Relaxed structures: Si0.9375Sn0.0625/Si0.6875Ge0.3125 on Si0.6875Ge0.3125(110)

Each layer is strained to the substrate's lattice, and an alloy is one quasirandom cell.

A superlattice of the two layers (Ge20Si104Sn4), relaxed in r2SCAN:
128
Lattice="7.7782 0 0 0 11 0 0 0 31.0734" pbc="T T T"
Si 0.013 5.512 0.934
Si 1.936 4.154 0.975
Si 5.845 4.156 1.026
Si 3.879 5.475 1.02
Si 1.934 9.607 1.002
Si 5.848 9.605 0.95
Si 3.888 10.939 1.01
Si 0.005 10.98 1.028
Si 5.837 8.134 2.779
Si 0.025 1.416 2.915
Si 3.87 1.416 2.854
Si 5.828 2.741 2.917
Si 1.954 2.781 2.873
Si 0.026 6.844 2.858
Si 3.87 6.847 2.925
Si 1.947 8.245 2.935
Si -0.001 5.39 4.703
Si 3.777 0.161 4.823
Si 1.968 4.1 4.836
Si 5.812 4.096 4.848
Si 1.976 9.681 4.838
Sn 5.814 9.67 4.804
Si 0.12 0.109 4.868
Si 3.891 5.503 4.872
Si 0.02 1.41 6.826
Si 3.872 1.416 6.818
Si 1.944 2.783 6.819
Si 5.837 2.756 6.807
Sn 0.019 6.864 6.774
Si 3.864 6.864 6.823
Si 2.062 8.367 6.795
Si 5.71 8.268 6.902
Si 0.004 0.005 8.743
Si 3.868 5.485 8.743
Si 3.887 0.032 8.76
Si 1.96 4.111 8.755
Si 5.816 4.108 8.757
Si 0.015 5.393 8.831
Si 1.964 9.661 8.758
Si 5.815 9.656 8.766
Si 5.835 8.16 10.58
Si 0.02 1.407 10.663
Si 3.872 1.415 10.662
Si 5.818 2.734 10.677
Si 1.962 2.76 10.66
Si 0.02 6.851 10.653
Si 3.873 6.86 10.656
Si 1.949 8.258 10.675
Si 7.776 5.415 12.51
Si 0.119 0.102 12.62
Si 3.777 0.136 12.608
Si 1.962 4.114 12.599
Si 5.814 4.111 12.594
Si 3.888 5.512 12.604
Si 1.97 9.667 12.601
Sn 5.818 9.654 12.637
Si 5.832 2.754 14.542
Si 0.021 1.421 14.566
Si 3.866 1.419 14.584
Si 1.943 2.795 14.581
Sn 0.02 6.868 14.589
Si 3.859 6.851 14.569
Si 2.064 8.364 14.566
Si 5.702 8.25 14.735
Si 3.886 0.046 16.534
Si 7.775 0.006 16.47
Si 1.98 4.09 16.538
Si 5.785 4.067 16.511
Si 3.876 5.47 16.479
Si 1.96 9.679 16.515
Si 5.812 9.672 16.576
Ge 7.776 5.383 16.683
Si 7.752 1.35 18.41
Si 5.819 2.698 18.427
Ge 3.886 6.906 18.396
Si 1.921 8.281 18.428
Si 3.91 1.331 18.501
Ge 1.953 2.706 18.477
Si 0.001 6.911 18.511
Si 5.854 8.279 18.48
Si 1.901 4.141 20.395
Ge 5.877 4.123 20.358
Ge 3.864 5.492 20.379
Si 0.022 5.556 20.427
Si 1.955 9.591 20.393
Si 5.819 9.585 20.429
Si 3.892 10.93 20.389
Ge 7.771 10.983 20.39
Ge 3.883 1.312 22.344
Ge 1.917 2.757 22.346
Si 0.003 1.338 22.37
Ge 5.858 2.734 22.364
Si 0.001 6.897 22.358
Ge 3.888 6.889 22.375
Si 1.921 8.269 22.356
Si 5.856 8.259 22.368
Si 1.962 4.132 24.296
Si 5.816 4.112 24.317
Si 3.891 5.463 24.293
Ge 7.777 5.506 24.313
Si 1.932 9.624 24.296
Si 5.847 9.618 24.295
Si 0 10.983 24.291
Si 3.889 10.951 24.318
Si 3.91 1.332 26.231
Si 7.758 1.357 26.201
Ge 1.946 2.727 26.228
Si 5.832 2.706 26.205
Ge 3.885 6.894 26.205
Si 1.92 8.268 26.226
Si 5.86 8.257 26.219
Si 0.006 6.902 26.256
Si 5.818 9.594 28.148
Si 3.896 10.952 28.143
Si 1.909 4.124 28.173
Ge 5.875 4.104 28.153
Si 0.024 5.53 28.163
Ge 3.868 5.482 28.188
Si 1.961 9.604 28.168
Ge 7.772 10.987 28.174
Ge 3.89 1.309 30.117
Ge 1.916 2.74 30.124
Si 0.002 6.887 30.091
Si 1.92 8.271 30.123
Si 5.862 8.269 30.085
Si 0.002 1.324 30.168
Ge 5.863 2.733 30.17
Ge 3.892 6.901 30.169
